Relaxed structures from a DFT study of the Σ3 (441)/(225)[1-10] asymmetric tilt grain boundary in rock-salt MgO

They can include metastable forms and reference structures, such as a clean host or a free molecule. Learned potentials proposed many of the starting structures, and made any amorphous part.

One form of the boundary (82 Mg and 82 O atoms), relaxed in r2SCAN:
164
Lattice="2.9725 0 0 0 17.0758 0 0 -4.09 30.7143" pbc="T T T"
O 2.229 11.759 0.138
Mg 0.743 3.223 0.219
Mg 2.229 9.706 0.529
O 0.743 1.166 0.567
O 2.229 7.639 0.938
Mg 0.743 16.171 0.904
O 0.743 14.095 1.233
Mg 2.229 5.556 1.311
Mg 0.743 12.046 1.608
O 2.229 3.5 1.686
Mg 2.229 1.405 2.039
O 0.743 9.951 2
Mg 0.743 7.903 2.391
O 2.229 16.425 2.358
Mg 2.229 14.363 2.708
O 0.743 5.847 2.798
O 2.229 12.273 3.041
Mg 0.743 3.722 3.155
Mg 2.229 10.252 3.432
O 0.743 1.663 3.505
Mg 0.743 -0.424 3.851
O 2.229 8.173 3.896
O 0.743 14.612 4.136
Mg 2.229 6.081 4.215
Mg 0.743 12.602 4.54
O 2.229 4.026 4.596
O 0.743 10.476 4.933
Mg 2.229 1.849 5.003
O 2.229 -0.202 5.309
Mg 0.743 8.491 5.32
Mg 2.229 14.826 5.651
O 0.743 6.476 5.776
O 2.229 12.745 5.864
Mg 0.743 4.089 6.1
Mg 2.229 10.873 6.266
O 0.743 2.1 6.434
Mg 0.743 0.06 6.832
O 2.229 8.961 6.936
Mg 2.229 6.289 7.052
O 0.743 14.796 7.111
O 2.229 4.447 7.399
Mg 2.229 13.399 7.757
Mg 2.229 2.552 8.031
O 2.229 -0.073 8.241
Mg 0.743 8.425 8.25
O 0.743 11.897 8.428
O 2.229 7.063 8.867
Mg 0.743 15.692 8.935
O 0.743 2.18 9.357
Mg 2.229 10.854 9.361
Mg 0.743 5.668 9.732
O 2.229 14.312 9.661
O 0.743 9.463 9.928
Mg 2.229 0.896 10.03
Mg 0.743 13.126 10.415
O 2.229 4.605 10.519
O 0.743 -0.422 10.804
Mg 2.229 8.127 10.791
Mg 0.743 3.233 11.048
O 2.229 11.785 11.122
O 0.743 6.913 11.486
Mg 2.229 15.42 11.517
O 2.229 1.944 11.897
Mg 0.743 10.509 11.901
O 0.743 14.1 12.243
Mg 2.229 5.555 12.275
Mg 0.743 0.676 12.594
O 2.229 9.219 12.558
O 0.743 4.299 13.024
Mg 2.229 12.841 12.993
Mg 0.743 7.909 13.341
O 2.229 -0.637 13.355
Mg 2.229 2.993 13.682
O 0.743 11.534 13.691
O 2.229 6.633 14.072
Mg 0.743 15.165 14.077
O 0.743 1.701 14.459
Mg 2.229 10.248 14.456
Mg 0.743 5.318 14.817
O 2.229 13.864 14.803
O 0.743 8.954 15.139
Mg 2.229 0.412 15.161
O 2.229 4.032 15.575
Mg 0.743 12.574 15.553
O 0.743 -0.878 15.911
Mg 2.229 7.668 15.898
Mg 0.743 2.738 16.258
O 2.229 11.285 16.256
Mg 2.229 -2.179 16.637
O 0.743 6.353 16.642
O 2.229 1.452 17.023
Mg 0.743 9.993 17.033
Mg 2.229 5.077 17.374
O 0.743 13.623 17.36
Mg 0.743 0.144 17.722
O 2.229 8.687 17.69
Mg 2.229 12.31 18.12
O 0.743 3.766 18.156
Mg 0.743 7.43 18.439
O 2.229 -1.115 18.472
Mg 2.229 2.477 18.813
O 0.743 11.042 18.817
Mg 0.743 -2.434 19.198
O 2.229 6.072 19.228
O 0.743 1.201 19.592
Mg 2.229 9.752 19.666
Mg 0.743 4.859 19.923
O 2.229 13.408 19.91
O 0.743 8.381 20.195
Mg 2.229 -0.141 20.299
Mg 0.743 12.09 20.684
O 2.229 3.523 20.786
Mg 2.229 7.318 20.983
O 0.743 -1.326 21.053
Mg 0.743 2.132 21.354
O 2.229 10.806 21.358
Mg 2.229 -2.706 21.779
O 0.743 5.923 21.847
O 2.229 1.089 22.287
Mg 2.229 4.561 22.464
O 0.743 13.059 22.473
Mg 0.743 10.433 22.683
Mg 0.743 -0.413 22.957
O 0.743 8.539 23.315
O 2.229 -1.81 23.603
Mg 0.743 6.697 23.662
O 0.743 4.025 23.779
Mg 2.229 12.926 23.882
O 2.229 10.886 24.281
Mg 0.743 2.112 24.448
Mg 2.229 8.897 24.614
O 0.743 0.241 24.85
O 2.229 6.51 24.938
Mg 0.743 -1.84 25.063
Mg 2.229 4.495 25.394
O 0.743 13.188 25.405
Mg 0.743 11.136 25.711
O 2.229 2.51 25.781
O 0.743 8.96 26.119
Mg 2.229 0.383 26.174
Mg 0.743 6.904 26.499
O 2.229 -1.626 26.578
O 0.743 4.813 26.818
Mg 2.229 13.41 26.863
O 2.229 11.323 27.209
Mg 0.743 2.734 27.282
Mg 2.229 9.264 27.56
O 0.743 0.713 27.673
O 2.229 7.138 27.917
Mg 0.743 -1.377 28.006
Mg 2.229 5.082 28.323
O 0.743 -3.439 28.356
O 2.229 3.035 28.715
Mg 0.743 11.581 28.675
O 0.743 9.486 29.028
Mg 2.229 0.94 29.106
Mg 0.743 7.43 29.403
O 2.229 -1.109 29.481
Mg 2.229 -3.186 29.81
O 0.743 5.347 29.776
O 2.229 11.82 30.147
Mg 0.743 3.28 30.185
Mg 2.229 9.763 30.496
O 0.743 1.227 30.577

One form of the boundary (83 Mg and 83 O atoms), relaxed in r2SCAN:
166
Lattice="2.9725 0 0 0 17.0758 0 -1.4863 2.2524 31.0283" pbc="T T T"
Mg 2.229 3.233 0.183
O 0.743 11.791 0.173
Mg 0.743 9.706 0.549
O 2.229 1.159 0.561
O 0.743 7.621 0.906
Mg 2.229 16.166 0.912
Mg 0.743 5.56 1.273
O 2.229 14.117 1.271
O 0.743 3.479 1.671
Mg 2.229 12.033 1.655
Mg 0.743 1.428 2.019
O 2.229 9.968 1.989
Mg 2.229 7.901 2.364
O 0.743 16.443 2.391
O 2.229 5.796 2.746
Mg 0.743 14.339 2.759
Mg 2.229 3.76 3.121
O 0.743 12.3 3.098
O 2.229 1.688 3.518
Mg 0.743 10.223 3.471
O 0.743 8.131 3.786
Mg 2.229 16.669 3.82
Mg 0.743 6.101 4.178
O 2.229 14.628 4.202
O 0.743 4.009 4.634
Mg 2.229 12.504 4.614
O 2.229 10.478 4.888
Mg 0.743 1.979 4.952
Mg 2.229 8.462 5.289
O 0.743 17.009 5.345
O 2.229 6.303 5.66
Mg 0.743 14.744 5.724
Mg 2.229 4.315 6.078
O 0.743 12.749 6.057
Mg 0.743 10.702 6.44
O 2.229 2.269 6.511
O 0.743 8.568 6.593
Mg 2.229 16.95 6.639
Mg 0.743 6.703 6.983
O 2.229 15.096 7.048
Mg 2.229 13.176 7.647
O 0.743 4.821 7.674
Mg 0.743 1.892 7.887
O 2.229 10.55 7.862
Mg 0.743 9.198 8.483
O 2.229 17.614 8.518
Mg 2.229 4.225 8.939
O 0.743 12.774 8.975
O 2.229 7.707 9.172
Mg 0.743 16.169 9.277
O 0.743 2.89 9.6
Mg 2.229 11.481 9.624
Mg 0.743 6.649 10.064
O 2.229 15.146 10.134
Mg 2.229 1.546 10.418
O 0.743 10.115 10.397
O 2.229 5.257 10.647
Mg 0.743 13.794 10.674
Mg 2.229 8.923 11.117
O 0.743 17.439 11.135
Mg 0.743 3.948 11.481
O 2.229 12.485 11.511
O 0.743 7.578 11.84
Mg 2.229 16.099 11.88
O 2.229 2.688 12.183
Mg 0.743 11.229 12.201
Mg 2.229 6.311 12.6
O 0.743 14.837 12.643
Mg 0.743 1.365 12.958
O 2.229 9.907 12.957
O 0.743 5.007 13.262
Mg 2.229 13.538 13.297
Mg 0.743 8.644 13.689
O 2.229 17.175 13.703
Mg 2.229 3.712 14.04
O 0.743 12.244 14.07
O 2.229 7.331 14.398
Mg 0.743 15.858 14.429
O 0.743 2.424 14.76
Mg 2.229 10.96 14.775
Mg 0.743 6.049 15.155
O 2.229 14.578 15.191
Mg -0.743 1.126 15.514
O 0.743 9.664 15.514
O -0.743 4.75 15.837
Mg 0.743 13.28 15.873
Mg -0.743 8.368 16.254
O 0.743 16.904 16.268
Mg 0.743 3.47 16.599
O -0.743 11.997 16.63
O 0.743 7.084 16.958
Mg -0.743 15.616 16.988
O -0.743 2.153 17.325
Mg 0.743 10.684 17.339
Mg -0.743 5.79 17.732
O 0.743 14.321 17.766
O -0.743 9.421 18.072
Mg 0.743 17.963 18.07
O 0.743 4.491 18.385
Mg -0.743 13.017 18.428
Mg 0.743 8.099 18.827
O -0.743 16.64 18.845
Mg -0.743 3.229 19.148
O 0.743 11.75 19.188
O -0.743 6.843 19.517
Mg 0.743 15.38 19.547
O 0.743 1.889 19.894
Mg -0.743 10.405 19.912
Mg 0.743 5.534 20.355
O -0.743 14.071 20.381
O 0.743 9.213 20.631
Mg -0.743 17.782 20.61
O -0.743 4.182 20.895
Mg 0.743 12.679 20.964
Mg -0.743 7.847 21.404
O 0.743 16.438 21.428
Mg 0.743 3.159 21.751
O -0.743 11.621 21.856
O 0.743 6.555 22.054
Mg -0.743 15.103 22.089
O -0.743 1.714 22.51
Mg 0.743 10.13 22.545
Mg 0.743 17.436 23.141
O -0.743 8.778 23.166
Mg -0.743 6.153 23.381
O 0.743 14.507 23.354
O -0.743 4.232 23.981
Mg 0.743 12.625 24.045
Mg -0.743 2.378 24.389
O 0.743 10.76 24.435
O -0.743 17.059 24.517
Mg 0.743 8.626 24.588
O 0.743 6.58 24.971
Mg -0.743 15.013 24.95
Mg 0.743 4.584 25.304
O -0.743 13.026 25.368
O 0.743 2.319 25.683
Mg -0.743 10.866 25.739
O -0.743 8.85 26.14
Mg 0.743 17.349 26.076
Mg -0.743 6.824 26.414
O 0.743 15.319 26.394
O -0.743 4.7 26.826
Mg 0.743 13.228 26.85
Mg -0.743 2.66 27.208
O 0.743 11.198 27.242
O -0.743 17.64 27.51
Mg 0.743 9.105 27.557
O 0.743 7.028 27.93
Mg -0.743 15.569 27.907
Mg 0.743 4.989 28.269
O -0.743 13.532 28.282
O 0.743 2.885 28.637
Mg -0.743 11.427 28.664
O -0.743 9.36 29.039
Mg 0.743 17.901 29.009
Mg -0.743 7.295 29.373
O 0.743 15.849 29.357
O -0.743 5.211 29.757
Mg 0.743 13.768 29.755
Mg -0.743 3.162 30.116
O 0.743 11.707 30.122
Mg 0.743 9.622 30.479
O -0.743 18.169 30.468
Mg -0.743 16.095 30.845
O 0.743 7.537 30.855

One form of the boundary (84 Mg and 84 O atoms), relaxed in r2SCAN:
168
Lattice="2.9725 0 0 0 17.0758 0 0 -2.0949 31.6755" pbc="T T T"
Mg 0.743 3.259 0.137
O 2.229 11.765 0.23
O 0.743 1.164 0.519
Mg 2.229 9.692 0.57
O 2.229 7.631 0.901
Mg 0.743 16.162 0.94
Mg 2.229 5.574 1.242
O 0.743 14.101 1.332
O 2.229 3.496 1.59
Mg 0.743 12.012 1.699
Mg 2.229 1.443 1.934
O 0.743 9.945 2.042
Mg 0.743 7.875 2.381
O 2.229 16.445 2.395
O 0.743 5.826 2.701
Mg 2.229 14.348 2.798
Mg 0.743 3.816 3.091
O 2.229 12.283 3.163
O 0.743 1.693 3.42
Mg 2.229 10.179 3.522
Mg 0.743 16.702 3.842
O 2.229 8.104 3.853
Mg 2.229 6.053 4.194
O 0.743 14.657 4.27
O 2.229 3.953 4.475
Mg 0.743 12.495 4.646
Mg 2.229 2.027 4.696
O 0.743 10.422 4.971
O 2.229 0.079 5.296
Mg 0.743 8.342 5.337
O 0.743 6.135 5.691
Mg 2.229 14.787 5.762
O 2.229 12.763 6.08
Mg 2.229 4.724 6.376
Mg 2.229 10.674 6.468
Mg 0.743 0.001 6.799
O 2.229 8.444 6.805
O 0.743 3.339 7.166
O 0.743 15.129 7.155
Mg 0.743 7.08 7.564
Mg 0.743 13.058 7.628
O 0.743 10.75 7.911
O 2.229 0.486 8.001
Mg 2.229 2.365 8.01
O 2.229 5.731 8.279
Mg 2.229 9.412 8.685
Mg 2.229 15.665 8.808
O 2.229 13.021 9.026
Mg 0.743 4.541 9.091
O 0.743 8.086 9.397
O 2.229 3.165 9.788
Mg 0.743 11.72 9.788
O 0.743 15.339 10.115
Mg 2.229 6.84 10.164
O 2.229 10.41 10.512
Mg 0.743 1.878 10.706
Mg 2.229 14.035 10.839
O 0.743 5.525 10.877
O 2.229 0.717 11.346
Mg 0.743 9.158 11.259
O 0.743 12.744 11.608
Mg 2.229 4.254 11.685
Mg 0.743 -0.672 11.85
O 2.229 7.852 11.979
Mg 2.229 11.493 12.348
O 0.743 3.005 12.396
Mg 0.743 6.584 12.744
O 2.229 15.112 12.679
O 0.743 10.182 13.079
Mg 2.229 1.638 13.165
Mg 0.743 13.846 13.411
O 2.229 5.302 13.467
Mg 2.229 8.913 13.823
O 0.743 0.383 13.861
Mg 0.743 3.991 14.229
O 2.229 12.525 14.165
Mg 2.229 -0.921 14.527
O 0.743 7.617 14.555
Mg 0.743 11.254 14.898
O 2.229 2.715 14.952
Mg 2.229 6.324 15.3
O 0.743 14.862 15.259
O 2.229 9.941 15.642
Mg 0.743 1.39 15.696
O 0.743 5.04 16.033
Mg 2.229 13.591 15.98
O 2.229 0.119 16.416
Mg 0.743 8.657 16.375
O 0.743 12.266 16.724
Mg 2.229 3.727 16.777
O 2.229 7.364 17.121
Mg 0.743 15.902 17.148
Mg 2.229 10.99 17.447
O 0.743 2.456 17.511
O 2.229 14.597 17.814
Mg 0.743 6.068 17.853
O 0.743 9.679 18.208
Mg 2.229 1.135 18.264
Mg 0.743 13.343 18.511
O 2.229 4.799 18.596
Mg 2.229 8.397 18.931
O 0.743 -0.131 18.997
Mg 0.743 3.488 19.328
O 2.229 11.976 19.28
O 0.743 7.129 19.696
Mg 2.229 15.652 19.825
Mg 0.743 10.727 19.99
O 2.229 2.237 20.068
O 0.743 14.264 20.33
Mg 2.229 5.823 20.417
Mg 0.743 0.946 20.837
O 2.229 9.456 20.798
Mg 2.229 13.103 20.97
O 0.743 4.571 21.164
Mg 0.743 8.141 21.512
O 2.229 -0.358 21.561
Mg 2.229 3.261 21.887
O 0.743 11.816 21.888
O 2.229 6.895 22.278
O 0.743 1.96 22.65
Mg 2.229 10.44 22.584
Mg 0.743 -0.684 22.868
Mg 0.743 5.568 22.991
O 0.743 9.25 23.396
Mg 0.743 12.615 23.665
O 0.743 14.495 23.675
O 2.229 4.231 23.765
Mg 2.229 1.923 24.048
Mg 2.229 7.901 24.112
O 2.229 -0.148 24.521
O 2.229 11.642 24.51
O 0.743 6.537 24.871
Mg 2.229 14.98 24.877
Mg 0.743 4.307 25.207
Mg 0.743 10.257 25.3
O 0.743 2.218 25.595
Mg 0.743 0.194 25.913
O 2.229 8.846 25.984
Mg 2.229 6.639 26.338
O 0.743 14.902 26.379
O 2.229 4.559 26.705
Mg 2.229 2.486 27.03
Mg 0.743 12.954 26.979
O 0.743 11.028 27.201
O 2.229 0.324 27.406
Mg 0.743 8.928 27.481
Mg 2.229 -1.722 27.834
O 0.743 6.877 27.823
Mg 0.743 4.802 28.154
O 2.229 13.287 28.255
O 0.743 2.698 28.512
Mg 2.229 11.164 28.584
Mg 0.743 0.632 28.878
O 2.229 9.155 28.975
O 0.743 -1.464 29.281
Mg 2.229 7.106 29.294
O 2.229 5.036 29.634
Mg 0.743 13.538 29.741
Mg 2.229 2.969 29.976
O 0.743 11.485 30.085
O 2.229 0.879 30.344
Mg 0.743 9.407 30.433
Mg 2.229 -1.181 30.736
O 0.743 7.35 30.775
Mg 0.743 5.289 31.106
O 2.229 13.817 31.156
O 0.743 3.216 31.445
Mg 2.229 11.722 31.538
